Relaxed structures from a DFT study of Cu on Si's site at the Si core of the basal 90° Shockley partial in SiC (P63mc)

They can include metastable forms and reference structures, such as a clean host or a free molecule. Learned potentials proposed many of the starting structures, and made any amorphous part.

The host after the guest has left (448 C and 448 Si atoms), relaxed in r2SCAN:
896
Lattice="19.5527 -20.1928 -1.5565 17.7566 20.1928 1.5522 0 0 12.3107" pbc="T T T"
Si 8.974 -2.386 -0.179
C 8.889 -5.503 -0.061
C 17.579 -17.965 0.002
Si 19.37 -17.342 0.003
C 19.455 -15.448 -0.003
Si 15.939 -14.795 -0.007
Si 21.243 -14.823 -0.005
C 15.97 -12.904 -0.008
C 21.283 -12.92 -0.008
Si 14.206 -12.274 -0.011
Si 19.512 -12.287 -0.007
Si 24.853 -12.309 -0.016
C 14.204 -10.401 -0.012
C 19.52 -10.395 -0.007
C 24.865 -10.397 -0.012
Si 12.429 -9.79 -0.018
Si 17.742 -9.765 -0.008
Si 23.084 -9.755 -0.008
Si 28.433 -9.76 -0.017
C 12.412 -7.916 -0.02
C 17.72 -7.872 -0.006
C 23.076 -7.844 -0.004
C 28.442 -7.83 -0.017
Si 8.883 -7.353 -0.038
Si 14.171 -7.282 -0.01
Si 19.489 -7.241 -0.003
Si 24.858 -7.199 -0.006
Si 30.235 -7.205 -0.016
C 14.13 -5.405 -0.003
C 19.435 -5.351 0.003
C 24.832 -5.289 0
C 30.263 -5.288 -0.018
Si 10.644 -4.887 -0.016
Si 5.409 -4.812 -0.018
Si 15.874 -4.747 0.002
Si 21.199 -4.707 0.004
Si 32.088 -4.696 -0.006
Si 26.622 -4.62 -0.007
C 10.653 -3.055 -0.003
C 5.491 -2.926 -0.013
C 15.774 -2.856 0.013
C 21.079 -2.815 0.011
C 32.183 -2.802 -0.002
C 26.572 -2.688 -0.004
Si 13.989 -2.253 0.013
Si 3.791 -2.238 0.018
Si 19.261 -2.199 0.014
Si 24.683 -2.119 0.034
Si 30.413 -2.111 0.006
C 13.786 -0.366 0.039
C 19.038 -0.315 0.026
C 35.995 -0.301 0.022
Si 0.493 0.323 0.029
Si 17.234 0.311 0.029
Si 22.555 0.36 0.038
Si 32.565 0.361 0.034
C 4.056 -0.345 0.081
C 24.411 -0.237 0.082
C 30.82 -0.249 0.067
Si 5.933 0.244 0.13
Si 11.992 0.229 0.079
Si 9.406 0.205 1.209
C 28.155 -0.239 1.343
C 8.072 -3.027 1.368
C 8.967 2.096 1.42
C 20.234 -17.979 1.544
C 22.12 -15.465 1.536
C 16.804 -15.434 1.532
Si 23.92 -14.85 1.527
Si 18.583 -14.809 1.533
C 13.322 -12.888 1.526
C 18.623 -12.912 1.531
C 23.953 -12.938 1.525
Si 16.857 -12.28 1.529
Si 22.178 -12.295 1.53
C 11.549 -10.409 1.52
C 16.86 -10.397 1.529
C 22.191 -10.394 1.531
C 27.539 -10.408 1.522
Si 9.773 -9.807 1.514
Si 15.084 -9.775 1.527
Si 20.408 -9.761 1.533
Si 25.76 -9.754 1.527
C 9.765 -7.942 1.508
C 15.063 -7.892 1.528
C 20.391 -7.861 1.536
C 25.762 -7.831 1.531
Si 11.529 -7.325 1.525
Si 16.824 -7.255 1.534
Si 22.167 -7.225 1.536
Si 27.549 -7.187 1.525
C 6.257 -5.456 1.518
C 11.509 -5.463 1.532
C 16.772 -5.37 1.54
C 22.118 -5.33 1.541
C 27.557 -5.267 1.52
Si 8.029 -4.876 1.459
Si 13.242 -4.786 1.535
Si 18.527 -4.725 1.544
Si 23.892 -4.675 1.537
Si 29.385 -4.655 1.535
C 2.889 -2.871 1.548
C 23.775 -2.781 1.542
C 29.455 -2.758 1.541
Si 6.372 -2.358 1.532
Si 11.396 -2.31 1.533
Si 21.938 -2.174 1.549
Si 27.661 -2.092 1.468
C 30.083 2.289 1.524
C 24.91 2.387 1.532
Si 10.752 2.758 1.522
Si 21.468 2.865 1.547
Si 31.858 2.894 1.541
Si 26.662 2.992 1.479
C 5.248 4.698 1.541
C 10.688 4.66 1.536
C 16.067 4.713 1.549
C 21.396 4.75 1.54
C 26.665 4.847 1.506
C 31.921 4.78 1.541
Si 7.056 5.309 1.513
Si 12.469 5.316 1.545
Si 17.838 5.356 1.547
Si 23.146 5.404 1.53
Si 28.426 5.459 1.532
C 7.077 7.231 1.529
C 12.443 7.227 1.544
C 17.798 7.251 1.544
C 23.118 7.283 1.531
C 28.426 7.323 1.535
Si 10.654 7.855 1.541
Si 16.012 7.87 1.546
Si 21.341 7.888 1.538
Si 26.651 7.916 1.525
C 10.658 9.773 1.543
C 16.006 9.765 1.546
C 21.329 9.765 1.54
C 26.644 9.777 1.526
Si 14.229 10.403 1.546
Si 19.558 10.396 1.544
Si 24.867 10.384 1.533
C 14.25 12.311 1.55
C 19.572 12.287 1.547
C 24.866 12.251 1.533
Si 21.347 12.899 1.543
C 21.39 14.781 1.547
C 13.167 -2.896 1.55
C 18.412 -2.832 1.554
Si 16.61 -2.216 1.556
Si 33.117 -2.173 1.552
C 11.155 -0.421 1.6
C 1.345 -0.316 1.564
C 16.392 -0.33 1.578
C 21.692 -0.292 1.556
C 33.361 -0.28 1.587
Si 3.152 0.303 1.577
Si 14.57 0.285 1.596
Si 19.893 0.329 1.554
Si 35.162 0.337 1.572
Si 29.926 0.395 1.557
C 3.353 2.195 1.559
C 14.382 2.178 1.559
C 19.724 2.221 1.551
Si 5.182 2.797 1.551
Si 16.153 2.822 1.556
Si 16.04 12.93 1.551
C 16.095 14.825 1.556
Si 17.891 15.451 1.556
C 18.002 17.348 1.565
Si 16.252 17.995 1.567
Si 25.078 0.535 1.679
C 6.745 -0.522 1.766
C 8.277 -0.526 2.478
Si 27.169 0.538 2.71
Si 8.808 -2.357 2.911
Si 8.883 -7.34 3.043
C 8.878 -5.479 3.022
Si 26.619 -4.617 3.037
C 26.564 -2.683 2.984
C 27.514 2.354 3.009
Si 7.941 2.719 2.978
C 7.954 4.642 3.031
C 17.575 -17.964 3.076
Si 19.366 -17.341 3.079
C 19.452 -15.448 3.073
Si 15.949 -14.781 3.071
Si 21.241 -14.822 3.072
C 15.977 -12.897 3.069
C 21.282 -12.92 3.069
Si 14.208 -12.276 3.065
Si 19.511 -12.287 3.071
Si 24.855 -12.311 3.062
C 14.206 -10.404 3.064
C 19.52 -10.395 3.071
C 24.867 -10.399 3.066
Si 12.432 -9.794 3.06
Si 17.741 -9.766 3.07
Si 23.084 -9.756 3.07
Si 28.433 -9.76 3.063
C 12.418 -7.926 3.059
C 17.72 -7.873 3.072
C 23.076 -7.844 3.073
C 28.442 -7.83 3.066
Si 14.173 -7.283 3.065
Si 19.489 -7.241 3.075
Si 24.858 -7.198 3.071
Si 30.234 -7.205 3.076
C 14.133 -5.406 3.07
C 19.436 -5.35 3.081
C 24.829 -5.285 3.072
C 30.261 -5.288 3.087
Si 5.409 -4.818 3.068
Si 10.618 -4.831 3.053
Si 15.873 -4.746 3.079
Si 21.201 -4.706 3.083
Si 32.081 -4.689 3.08
C 5.496 -2.94 3.078
C 10.575 -2.936 3.062
C 15.769 -2.853 3.091
C 21.086 -2.811 3.093
C 32.163 -2.783 3.093
Si 3.785 -2.248 3.088
Si 13.979 -2.247 3.095
Si 19.267 -2.197 3.093
Si 24.641 -2.115 3.066
Si 30.375 -2.107 3.105
C 3.971 -0.349 3.12
C 19.062 -0.312 3.101
C 24.232 -0.261 3.135
C 36.018 -0.303 3.103
Si 0.511 0.321 3.111
Si 17.253 0.312 3.104
Si 22.488 0.351 3.113
Si 32.496 0.372 3.116
C 6.068 2.131 3.074
C 11.662 2.121 3.094
C 17.072 2.205 3.093
C 22.344 2.246 3.091
C 32.698 2.257 3.086
Si 2.488 2.831 3.102
Si 13.452 2.783 3.098
Si 18.826 2.842 3.09
Si 24.065 2.934 3.084
Si 29.268 2.947 3.061
Si 34.481 2.868 3.088
C 13.377 4.682 3.086
C 18.741 4.73 3.084
C 24.027 4.803 3.078
C 29.293 4.82 3.067
Si 9.758 5.28 3.07
Si 15.157 5.336 3.088
Si 20.501 5.373 3.08
Si 25.782 5.443 3.053
Si 31.063 5.426 3.079
C 9.758 7.209 3.078
C 15.122 7.239 3.085
C 20.463 7.262 3.078
C 25.769 7.31 3.062
Si 7.978 7.864 3.072
Si 13.333 7.861 3.085
Si 18.683 7.878 3.082
Si 23.993 7.903 3.07
Si 29.31 7.921 3.073
C 13.332 9.768 3.086
C 18.672 9.765 3.083
C 23.983 9.77 3.072
Si 11.553 10.42 3.083
Si 16.898 10.399 3.085
Si 22.211 10.391 3.078
C 11.568 12.344 3.086
C 16.919 12.298 3.088
C 22.217 12.271 3.081
Si 18.7 12.918 3.087
Si 23.99 12.869 3.073
Si 13.366 12.951 3.09
C 18.754 14.808 3.092
C 13.412 14.852 3.095
Si 20.539 15.428 3.089
Si 15.222 15.468 3.096
C 15.329 17.366 3.105
Si 18.912 17.98 3.104
C 13.697 -0.365 3.151
C 30.642 -0.216 3.158
Si 5.765 0.241 3.154
Si 11.82 0.22 3.196
Si 8.339 0.214 4.3
C 26.894 -0.232 4.437
C 8.058 -3.006 4.501
C 8.796 2.082 4.509
C 20.228 -17.978 4.618
Si 22.036 -17.359 4.619
C 22.118 -15.464 4.61
C 16.806 -15.432 4.611
Si 18.584 -14.808 4.613
Si 23.919 -14.849 4.602
C 13.326 -12.882 4.604
C 18.623 -12.912 4.61
C 23.953 -12.938 4.601
Si 16.856 -12.281 4.609
Si 22.178 -12.295 4.607
C 11.549 -10.411 4.597
C 16.859 -10.397 4.609
C 22.191 -10.394 4.609
C 27.539 -10.409 4.599
Si 9.773 -9.808 4.589
Si 15.084 -9.775 4.605
Si 20.409 -9.76 4.61
Si 25.76 -9.753 4.605
C 9.765 -7.944 4.58
C 15.062 -7.891 4.606
C 20.393 -7.859 4.613
C 25.761 -7.829 4.608
Si 11.528 -7.322 4.589
Si 16.823 -7.256 4.611
Si 22.17 -7.222 4.613
Si 27.544 -7.178 4.601
C 6.257 -5.462 4.599
C 11.507 -5.457 4.585
C 16.771 -5.37 4.617
C 22.125 -5.325 4.619
C 27.534 -5.243 4.597
Si 8.021 -4.868 4.558
Si 13.248 -4.797 4.609
Si 18.526 -4.726 4.621
Si 23.903 -4.668 4.62
Si 29.339 -4.604 4.614
C 2.891 -2.865 4.629
C 13.182 -2.917 4.622
C 18.411 -2.833 4.629
C 23.809 -2.766 4.635
C 29.337 -2.63 4.625
Si 11.415 -2.364 4.633
Si 6.377 -2.299 4.614
Si 16.611 -2.216 4.63
Si 21.95 -2.172 4.635
Si 33.128 -2.174 4.625
Si 27.38 -2.064 4.557
C 16.405 -0.33 4.638
C 33.361 -0.282 4.634
Si 35.16 0.338 4.631
Si 25.118 0.387 4.638
C 3.368 2.189 4.644
C 14.397 2.181 4.632
C 19.72 2.221 4.633
C 24.958 2.285 4.606
C 30.141 2.391 4.616
Si 10.683 2.685 4.606
Si 5.202 2.783 4.635
Si 16.161 2.825 4.631
Si 21.462 2.866 4.626
Si 31.892 2.937 4.623
Si 26.668 2.973 4.561
C 10.655 4.62 4.616
C 5.256 4.688 4.621
C 16.072 4.715 4.625
C 21.393 4.751 4.62
C 26.662 4.834 4.586
C 31.94 4.809 4.62
Si 7.063 5.295 4.593
Si 12.452 5.296 4.622
Si 17.84 5.357 4.623
Si 23.14 5.417 4.61
Si 28.426 5.448 4.604
C 7.08 7.223 4.607
C 12.435 7.216 4.622
C 17.799 7.252 4.621
C 23.114 7.291 4.609
C 28.426 7.316 4.609
Si 10.652 7.855 4.618
Si 16.014 7.871 4.623
Si 21.339 7.891 4.616
Si 26.651 7.915 4.602
C 10.657 9.773 4.62
C 16.007 9.765 4.624
C 21.327 9.768 4.617
C 26.643 9.775 4.604
Si 14.23 10.404 4.624
Si 19.557 10.397 4.622
Si 24.868 10.385 4.61
C 14.252 12.31 4.626
C 19.571 12.287 4.625
C 24.867 12.255 4.61
Si 16.041 12.93 4.628
Si 21.346 12.898 4.621
C 16.097 14.825 4.632
C 21.388 14.779 4.625
Si 17.893 15.451 4.633
C 18.007 17.348 4.642
Si 16.258 17.995 4.645
C 6.594 -0.402 4.695
C 1.36 -0.317 4.659
C 21.693 -0.292 4.665
Si 3.18 0.298 4.679
Si 14.595 0.287 4.651
Si 19.891 0.328 4.651
C 11.025 -0.534 4.844
Si 29.97 0.54 4.765
C 9.483 -0.554 5.52
Si 27.876 0.565 5.792
Si 8.974 -2.386 5.976
Si 15.939 -14.794 6.148
C 15.97 -12.904 6.147
C 21.283 -12.92 6.147
Si 14.206 -12.274 6.144
Si 19.512 -12.287 6.148
Si 24.853 -12.309 6.139
C 14.204 -10.401 6.143
C 19.52 -10.395 6.148
C 24.865 -10.397 6.144
Si 12.429 -9.79 6.137
Si 17.742 -9.765 6.148
Si 23.084 -9.755 6.148
Si 28.433 -9.76 6.138
C 12.412 -7.916 6.135
C 17.72 -7.872 6.15
C 28.442 -7.83 6.139
Si 8.883 -7.353 6.118
Si 14.171 -7.282 6.145
Si 24.858 -7.199 6.15
Si 30.235 -7.205 6.139
C 8.889 -5.503 6.094
C 30.263 -5.288 6.138
Si 10.644 -4.887 6.14
Si 5.409 -4.812 6.137
Si 32.088 -4.696 6.15
Si 26.622 -4.62 6.148
C 5.491 -2.926 6.142
C 11.689 2.122 6.149
C 27.526 2.377 6.088
Si 7.953 2.723 6.097
Si 24.071 2.93 6.137
Si 29.276 2.999 6.144
C 7.958 4.646 6.131
C 24.03 4.801 6.136
Si 9.759 5.283 6.149
Si 25.782 5.445 6.127
C 25.769 7.312 6.139
Si 7.978 7.864 6.149
Si 23.994 7.904 6.147
C 23.983 9.771 6.149
C 17.579 -17.965 6.158
Si 19.37 -17.342 6.159
C 19.455 -15.448 6.152
Si 21.243 -14.823 6.151
C 23.076 -7.844 6.151
Si 19.489 -7.241 6.153
C 14.13 -5.405 6.152
C 19.434 -5.351 6.158
C 24.832 -5.289 6.155
Si 15.874 -4.747 6.157
Si 21.199 -4.707 6.159
C 10.653 -3.055 6.153
C 15.774 -2.856 6.169
C 21.079 -2.815 6.167
C 32.183 -2.801 6.153
C 26.572 -2.688 6.152
Si 13.989 -2.253 6.168
Si 3.791 -2.238 6.173
Si 19.261 -2.199 6.169
Si 24.683 -2.119 6.189
Si 30.413 -2.111 6.162
C 13.786 -0.366 6.194
C 4.056 -0.345 6.237
C 19.038 -0.314 6.181
C 35.994 -0.301 6.178
C 24.411 -0.237 6.237
C 30.82 -0.248 6.223
Si 11.992 0.229 6.235
Si 0.492 0.323 6.185
Si 17.234 0.311 6.184
Si 22.555 0.36 6.193
Si 32.565 0.361 6.189
C 6.099 2.141 6.191
C 17.066 2.204 6.174
C 22.354 2.247 6.161
C 32.711 2.256 6.165
Si 13.465 2.795 6.161
Si 18.823 2.843 6.17
Si 34.486 2.871 6.169
C 13.382 4.689 6.162
C 18.739 4.73 6.163
C 29.3 4.852 6.153
Si 15.16 5.339 6.162
Si 20.499 5.374 6.158
Si 31.07 5.437 6.157
C 9.759 7.211 6.155
C 15.124 7.24 6.161
C 20.462 7.263 6.156
Si 13.334 7.86 6.16
Si 18.682 7.879 6.16
Si 29.31 7.919 6.15
C 13.333 9.765 6.161
C 18.672 9.765 6.161
Si 11.555 10.415 6.16
Si 16.898 10.399 6.163
Si 22.211 10.39 6.156
C 11.574 12.332 6.163
C 16.918 12.298 6.166
C 22.217 12.27 6.158
Si 13.369 12.949 6.165
Si 18.7 12.919 6.165
Si 23.991 12.866 6.152
C 13.418 14.848 6.168
C 18.753 14.809 6.17
Si 20.539 15.43 6.168
Si 15.225 15.466 6.172
C 15.335 17.364 6.179
Si 18.913 17.98 6.186
Si 5.933 0.244 6.286
Si 9.406 0.205 7.364
C 8.072 -3.027 7.523
C 28.155 -0.239 7.498
Si 8.029 -4.876 7.615
Si 27.661 -2.092 7.624
C 8.967 2.096 7.575
Si 26.662 2.992 7.634
C 20.234 -17.979 7.7
C 22.12 -15.465 7.691
C 16.804 -15.434 7.688
Si 23.92 -14.85 7.683
Si 18.583 -14.809 7.689
C 13.322 -12.888 7.681
C 18.623 -12.912 7.687
C 23.953 -12.938 7.681
Si 16.857 -12.28 7.685
Si 22.178 -12.295 7.685
C 11.549 -10.409 7.676
C 16.86 -10.397 7.685
C 22.191 -10.394 7.687
C 27.539 -10.408 7.677
Si 9.773 -9.807 7.669
Si 15.084 -9.775 7.682
Si 20.408 -9.761 7.688
Si 25.76 -9.754 7.683
C 9.765 -7.942 7.663
C 15.063 -7.892 7.683
C 20.391 -7.861 7.691
C 25.762 -7.831 7.687
Si 11.529 -7.325 7.68
Si 16.824 -7.256 7.689
Si 22.167 -7.225 7.691
Si 27.549 -7.187 7.68
C 6.257 -5.456 7.673
C 11.509 -5.463 7.688
C 16.772 -5.37 7.695
C 22.118 -5.33 7.696
C 27.557 -5.267 7.675
Si 13.242 -4.786 7.69
Si 18.527 -4.725 7.699
Si 23.892 -4.675 7.693
Si 29.385 -4.655 7.69
C 2.889 -2.871 7.703
C 13.167 -2.896 7.705
C 18.412 -2.832 7.709
C 23.775 -2.781 7.697
C 29.455 -2.758 7.697
Si 6.372 -2.358 7.687
Si 11.396 -2.31 7.688
Si 16.61 -2.216 7.712
Si 21.938 -2.174 7.704
Si 33.117 -2.173 7.708
C 1.345 -0.316 7.719
C 16.392 -0.33 7.733
C 21.692 -0.292 7.712
C 33.361 -0.28 7.743
Si 3.152 0.303 7.732
Si 19.893 0.329 7.71
Si 35.162 0.337 7.728
Si 29.926 0.395 7.713
C 3.353 2.195 7.715
C 14.382 2.178 7.715
C 19.724 2.221 7.706
C 30.083 2.289 7.679
C 24.91 2.387 7.687
Si 5.182 2.797 7.706
Si 10.752 2.758 7.677
Si 16.153 2.822 7.711
Si 21.468 2.865 7.703
Si 31.858 2.894 7.696
C 5.248 4.698 7.696
C 10.688 4.66 7.691
C 16.067 4.713 7.704
C 21.396 4.75 7.695
C 26.665 4.847 7.661
C 31.921 4.78 7.696
Si 7.056 5.309 7.669
Si 12.469 5.316 7.7
Si 17.838 5.356 7.702
Si 23.146 5.404 7.686
Si 28.426 5.459 7.687
C 7.077 7.231 7.685
C 12.443 7.227 7.7
C 17.798 7.251 7.699
C 23.118 7.283 7.686
C 28.426 7.323 7.69
Si 10.654 7.855 7.696
Si 16.012 7.87 7.701
Si 21.341 7.888 7.693
Si 26.651 7.916 7.681
C 10.658 9.773 7.699
C 16.006 9.765 7.702
C 21.329 9.765 7.695
C 26.644 9.777 7.682
Si 14.229 10.403 7.702
Si 19.558 10.396 7.699
Si 24.867 10.384 7.688
C 14.25 12.311 7.705
C 19.572 12.287 7.703
C 24.866 12.251 7.688
Si 16.04 12.93 7.706
Si 21.347 12.899 7.699
C 16.095 14.825 7.711
C 21.39 14.781 7.702
Si 17.891 15.451 7.711
C 18.002 17.348 7.721
Si 16.252 17.995 7.722
C 11.155 -0.421 7.755
Si 14.57 0.285 7.752
Si 25.078 0.535 7.834
C 6.745 -0.522 7.921
C 8.277 -0.526 8.634
Si 27.169 0.538 8.865
C 26.564 -2.683 9.139
Si 8.808 -2.357 9.066
Si 7.941 2.719 9.133
C 17.575 -17.964 9.232
Si 19.366 -17.341 9.234
C 19.452 -15.448 9.229
Si 15.949 -14.781 9.226
Si 21.241 -14.822 9.227
C 15.977 -12.897 9.224
C 21.282 -12.92 9.225
Si 14.208 -12.276 9.22
Si 19.511 -12.287 9.226
Si 24.855 -12.311 9.217
C 14.206 -10.404 9.22
C 19.52 -10.395 9.226
C 24.867 -10.399 9.222
Si 12.432 -9.794 9.215
Si 17.741 -9.766 9.225
Si 23.084 -9.756 9.225
Si 28.433 -9.76 9.218
C 12.418 -7.926 9.214
C 17.72 -7.873 9.228
C 23.076 -7.844 9.229
C 28.442 -7.83 9.221
Si 8.882 -7.34 9.198
Si 14.173 -7.283 9.221
Si 19.489 -7.241 9.23
Si 24.858 -7.197 9.226
Si 30.234 -7.205 9.231
C 8.878 -5.479 9.177
C 14.133 -5.406 9.225
C 19.436 -5.35 9.236
C 24.829 -5.285 9.228
C 30.261 -5.288 9.243
Si 5.409 -4.818 9.223
Si 10.618 -4.831 9.208
Si 15.873 -4.746 9.235
Si 21.201 -4.706 9.238
Si 32.081 -4.689 9.235
Si 26.619 -4.617 9.193
C 5.496 -2.94 9.233
C 10.575 -2.936 9.218
C 15.769 -2.853 9.246
C 21.086 -2.811 9.248
C 32.163 -2.783 9.248
Si 3.785 -2.248 9.243
Si 19.267 -2.197 9.249
Si 24.641 -2.115 9.221
C 6.068 2.131 9.23
C 11.662 2.121 9.249
C 17.072 2.205 9.248
C 22.345 2.246 9.246
C 32.698 2.257 9.241
C 27.514 2.354 9.165
Si 18.826 2.842 9.245
Si 24.065 2.934 9.239
Si 29.268 2.947 9.217
Si 34.481 2.868 9.243
C 7.954 4.642 9.186
C 13.377 4.682 9.242
C 18.741 4.73 9.24
C 24.027 4.803 9.233
C 29.293 4.82 9.223
Si 9.758 5.28 9.225
Si 15.157 5.336 9.243
Si 20.501 5.373 9.235
Si 25.782 5.443 9.209
Si 31.063 5.426 9.234
C 9.758 7.209 9.234
C 15.122 7.239 9.24
C 20.463 7.262 9.233
C 25.769 7.31 9.218
Si 7.978 7.864 9.227
Si 13.333 7.861 9.24
Si 18.683 7.878 9.237
Si 23.993 7.903 9.225
Si 29.31 7.921 9.228
C 13.332 9.768 9.241
C 18.672 9.765 9.238
C 23.983 9.77 9.227
Si 11.553 10.42 9.239
Si 16.898 10.399 9.24
Si 22.211 10.391 9.233
C 11.568 12.344 9.241
C 16.919 12.298 9.243
C 22.217 12.271 9.236
Si 18.7 12.918 9.242
Si 23.99 12.869 9.228
Si 13.366 12.952 9.245
C 18.754 14.808 9.247
Si 20.539 15.428 9.244
Si 13.979 -2.247 9.25
Si 30.375 -2.107 9.26
C 13.697 -0.365 9.306
C 3.971 -0.349 9.276
C 19.062 -0.312 9.257
C 24.232 -0.261 9.29
C 36.018 -0.303 9.259
C 30.641 -0.216 9.313
Si 5.765 0.241 9.309
Si 0.511 0.321 9.266
Si 17.253 0.312 9.259
Si 22.488 0.351 9.268
Si 32.495 0.372 9.272
Si 2.488 2.831 9.257
Si 13.452 2.783 9.253
C 13.412 14.852 9.25
Si 15.222 15.468 9.251
C 15.329 17.366 9.261
Si 18.912 17.98 9.26
Si 11.82 0.22 9.351
Si 8.339 0.214 10.456
C 26.894 -0.232 10.592
Si 9.773 -9.808 10.744
C 9.765 -7.944 10.736
Si 11.528 -7.322 10.744
C 11.507 -5.457 10.741
Si 8.021 -4.868 10.714
C 8.058 -3.006 10.656
Si 27.38 -2.063 10.713
C 8.796 2.082 10.665
Si 26.668 2.973 10.716
C 26.662 4.834 10.741
Si 7.063 5.295 10.748
C 20.228 -17.978 10.774
Si 22.036 -17.359 10.775
C 22.118 -15.464 10.765
C 16.806 -15.432 10.767
Si 18.584 -14.808 10.769
Si 23.919 -14.849 10.758
C 13.326 -12.882 10.76
C 18.623 -12.912 10.766
C 23.953 -12.938 10.756
Si 16.856 -12.281 10.765
Si 22.178 -12.295 10.762
C 11.549 -10.411 10.753
C 16.859 -10.397 10.764
C 22.191 -10.394 10.764
C 27.539 -10.409 10.754
Si 15.084 -9.775 10.76
Si 20.409 -9.76 10.765
Si 25.76 -9.753 10.76
C 15.062 -7.891 10.762
C 20.393 -7.859 10.768
C 25.761 -7.829 10.764
Si 16.823 -7.256 10.767
Si 22.17 -7.222 10.769
Si 27.544 -7.178 10.757
C 6.257 -5.462 10.755
C 16.771 -5.37 10.772
C 22.125 -5.325 10.774
C 27.534 -5.243 10.752
Si 13.248 -4.797 10.765
Si 18.526 -4.726 10.776
Si 23.903 -4.668 10.775
Si 29.339 -4.604 10.769
C 2.891 -2.865 10.784
C 13.182 -2.917 10.778
C 18.411 -2.833 10.784
C 23.809 -2.766 10.79
C 29.337 -2.63 10.78
Si 11.415 -2.364 10.788
Si 6.377 -2.299 10.77
Si 16.611 -2.216 10.785
Si 21.95 -2.172 10.791
Si 33.128 -2.174 10.78
C 1.36 -0.317 10.815
C 16.405 -0.331 10.793
C 21.693 -0.293 10.82
C 33.361 -0.282 10.789
Si 3.18 0.298 10.835
Si 14.595 0.287 10.806
Si 19.891 0.328 10.807
Si 35.159 0.338 10.787
Si 25.119 0.387 10.793
C 3.368 2.189 10.799
C 14.397 2.181 10.787
C 19.72 2.221 10.788
C 24.957 2.285 10.761
C 30.141 2.391 10.772
Si 10.683 2.685 10.761
Si 5.202 2.783 10.791
Si 16.161 2.825 10.786
Si 21.462 2.866 10.782
Si 31.891 2.937 10.778
C 10.655 4.62 10.771
C 5.256 4.688 10.777
C 16.072 4.715 10.78
C 21.393 4.751 10.775
C 31.94 4.809 10.776
Si 12.452 5.296 10.777
Si 17.84 5.357 10.779
Si 23.14 5.417 10.765
Si 28.426 5.448 10.759
C 7.08 7.223 10.762
C 12.435 7.216 10.777
C 17.799 7.252 10.776
C 23.114 7.291 10.765
C 28.426 7.316 10.765
Si 10.652 7.855 10.773
Si 16.014 7.871 10.778
Si 21.339 7.891 10.771
Si 26.651 7.915 10.757
C 10.657 9.773 10.776
C 16.007 9.765 10.779
C 21.327 9.768 10.773
C 26.643 9.775 10.759
Si 14.23 10.404 10.779
Si 19.557 10.397 10.777
Si 24.868 10.385 10.765
C 14.252 12.31 10.781
C 19.571 12.287 10.78
C 24.867 12.255 10.765
Si 16.041 12.93 10.783
Si 21.346 12.898 10.777
C 16.097 14.825 10.787
C 21.388 14.779 10.781
Si 17.893 15.451 10.788
C 18.007 17.348 10.798
Si 16.258 17.995 10.8
C 6.594 -0.402 10.851
Si 29.97 0.541 10.92
C 11.025 -0.534 10.999
C 9.483 -0.554 11.675
Si 27.875 0.565 11.948
C 27.526 2.377 12.243
C 6.099 2.141 12.346
C 11.689 2.122 12.305
C 17.066 2.204 12.329
C 22.354 2.247 12.317
C 32.711 2.255 12.32
Si 7.953 2.723 12.252
Si 13.465 2.795 12.317
Si 18.823 2.843 12.325
Si 24.07 2.93 12.293
Si 34.486 2.871 12.325
Si 29.276 2.999 12.3
C 7.958 4.646 12.286
C 13.382 4.689 12.317
C 18.739 4.73 12.319
C 24.03 4.802 12.291
C 29.3 4.852 12.309
Si 9.759 5.283 12.305
Si 15.16 5.339 12.317
Si 20.499 5.374 12.313
Si 25.782 5.445 12.282
Si 31.07 5.437 12.312
C 9.759 7.211 12.311
C 15.124 7.24 12.317
C 20.462 7.263 12.311
C 25.769 7.312 12.294
Si 7.978 7.864 12.304
Si 13.334 7.86 12.315
Si 18.682 7.879 12.315
Si 23.994 7.904 12.302
Si 29.31 7.919 12.306
C 13.333 9.765 12.316
C 18.672 9.766 12.316
C 23.983 9.771 12.305
Si 11.555 10.415 12.316
Si 16.898 10.399 12.318
Si 22.211 10.39 12.311
C 11.574 12.332 12.319
C 16.918 12.298 12.322
C 22.217 12.27 12.314
Si 13.369 12.949 12.32
Si 18.7 12.919 12.321
Si 23.991 12.866 12.307
C 13.418 14.848 12.324
C 18.753 14.809 12.325
Si 20.539 15.43 12.323
Si 15.225 15.466 12.327
C 15.335 17.364 12.334
Si 18.913 17.98 12.341
